RhNO2F6 (Cmmm)

RhNO2F6 was built from CoNO2F6 (C2/m; itself a constructed crystal) by replacing Co by Rh.

VASP relaxed the cell in r2SCAN+D3(BJ), with PBE PAW potentials (N, O, F, Rh_pv), a 520 eV cutoff, Gaussian smearing of 0.1 eV. That geometry also served for the hybrid HSE06+D3(BJ) (VASP) and optPBE-vdW (VASP). A copy was also relaxed with rev-vdW-DF2 (VASP).

Computing times, on virtual CPUs of a shared Intel Xeon server
Method | k-points | One run
r2SCAN+D3(BJ) (VASP) | 7×7×6 | not given
r2SCAN+D3(BJ) (GPAW) | 7×7×6 | 12 min on 8 CPUs
rev-vdW-DF2 (VASP) | 7×7×6 | not given
optPBE-vdW (VASP) | 7×7×6 | not given
HSE06+D3(BJ) (VASP) | 4×4×3 | not given
PBEsol+DMFT (w2dynamics) | 8×8×6 | not given
One run is the wall time to compute the 10-atom cell from scratch, at fixed geometry with those k-points, plus any analysis of its bands, orbitals and charges, which differs between methods. DMFT's k-points and times are for primitive cells, which can have fewer atoms, and one run covers its bands and all the iterations of its loop.

optPBE-vdW is a nonlocal van der Waals functional whose exchange was fitted to molecular dimers. optPBE-vdW typically makes a semiconductor's gap 1.0 eV too narrow. The density of states is a broadened average over interpolated bands, and can be 20% or more from the value at the Fermi level itself. The spins were started parallel, and another order may lie lower.

Property | r2SCAN+D3(BJ) | HSE06+D3(BJ) | rev-vdW-DF2 | optPBE-vdW
Band gap (eV) | 0.12 | 1.85 | 0.00 | 0.00
Formation energy (eV/atom) | −1.167 | n/a | −1.133 | n/a
Spin moment per atom (μB) | 0.20 | 0.20 | 0.20 | 0.20
Volume per atom (Å³) | 12.31 | n/a | 12.73 | n/a
Density of states at E_F (states/eV per atom) | n/a | n/a | 0.66 | 0.63

The r2SCAN+D3(BJ) gap is so narrow that the bands may be crossed or inverted. Dynamical mean-field theory (PBEsol+DMFT in w2dynamics; U = 4.5 eV and J = 0.67 eV on Rh d; a static U of 12 eV on F p and 6 eV on N p and 8 eV on O p) describes the paramagnet at 600 K. Such results depend on U and J, and a gap is typically 0.6 eV off. The paramagnet is an insulator, whose states are 70% Rh d just below the gap and 78% just above. It has a gap of about 0.5 eV and unscreened d moments of up to 1.7 μB.

The crystal is orthorhombic, Cmmm (No. 65), with a = 6.525 Å, b = 6.758 Å, c = 5.584 Å. Its sites are N 2c (0, 1/2, 1/2); O 4h (0.327, 0, 1/2); F 4g (0.282, 0, 0), 8n (0, 0.193, 0.245); Rh 2a (0, 0, 0).